Relaxed surfaces of MnIr5 (C2/m)

Miller indices refer to the conventional cell with roughly a = 4.7 Å, b = 8.1 Å, c = 4.7 Å, beta = 109.5°. A slab's termination, or an adsorbate's site, needn't be the most stable one. Unless it was free, the lattice is the bulk crystal's, which may come from another functional.

A (010) slab (60 Ir and 12 Mn atoms), relaxed in r2SCAN with the first 24 atoms held:
72
Lattice="8.9718 0 0 -1.6108 9.2492 0 0 0 25.159" pbc="T T F"
Ir 2.042 1.156 11.22
Mn -0.395 2.328 11.22
Ir 6.125 3.468 11.22
Mn 3.673 4.609 11.22
Ir 1.236 5.781 11.22
Mn -1.201 6.952 11.22
Ir 5.319 8.093 11.22
Mn 2.868 9.234 11.22
Ir 6.528 1.156 12.563
Ir 4.082 2.321 12.571
Ir 1.639 3.468 12.561
Ir -0.804 4.616 12.571
Ir 5.722 5.781 12.563
Ir 3.276 6.946 12.571
Ir 0.834 8.093 12.561
Ir -1.609 9.241 12.571
Ir 2.042 1.156 13.937
Ir -0.404 2.321 13.929
Ir 6.125 3.468 13.939
Ir 3.682 4.616 13.929
Ir 1.236 5.781 13.937
Ir -1.209 6.946 13.929
Ir 5.319 8.093 13.939
Ir 2.877 9.241 13.929
Mn 4.09 2.314 7.156
Mn 8.16 4.623 7.156
Mn 3.285 6.939 7.156
Mn 7.354 9.248 7.156
Ir 6.528 1.156 7.31
Ir 1.639 3.468 7.297
Ir 5.722 5.781 7.31
Ir 0.834 8.093 7.297
Ir -0.402 2.326 8.435
Ir 3.68 4.611 8.435
Ir -1.207 6.951 8.435
Ir 2.874 9.235 8.435
Ir 2.042 1.156 8.487
Ir 6.125 3.468 8.48
Ir 1.236 5.781 8.487
Ir 5.319 8.093 8.48
Ir 8.97 0.002 9.887
Ir 6.528 1.156 9.894
Ir 4.085 2.31 9.887
Ir 1.639 3.468 9.879
Ir 8.165 4.626 9.887
Ir 5.722 5.781 9.894
Ir 3.28 6.935 9.887
Ir 0.834 8.093 9.879
Mn 4.088 2.321 15.212
Mn 8.161 4.616 15.212
Mn 3.283 6.946 15.212
Mn 7.356 9.24 15.212
Ir 6.528 1.156 15.256
Ir 1.639 3.468 15.253
Ir 5.722 5.781 15.256
Ir 0.834 8.093 15.253
Ir 4.485 0.004 16.731
Ir 2.042 1.156 16.691
Ir -0.402 2.309 16.731
Ir 6.125 3.468 16.677
Ir 3.68 4.628 16.731
Ir 1.236 5.781 16.691
Ir -1.207 6.933 16.731
Ir 5.319 8.093 16.677
Ir 4.08 2.316 17.769
Ir -0.802 4.621 17.769
Ir 3.274 6.94 17.769
Ir -1.607 9.246 17.769
Ir 6.528 1.156 17.878
Ir 1.639 3.468 17.874
Ir 5.722 5.781 17.878
Ir 0.834 8.093 17.874
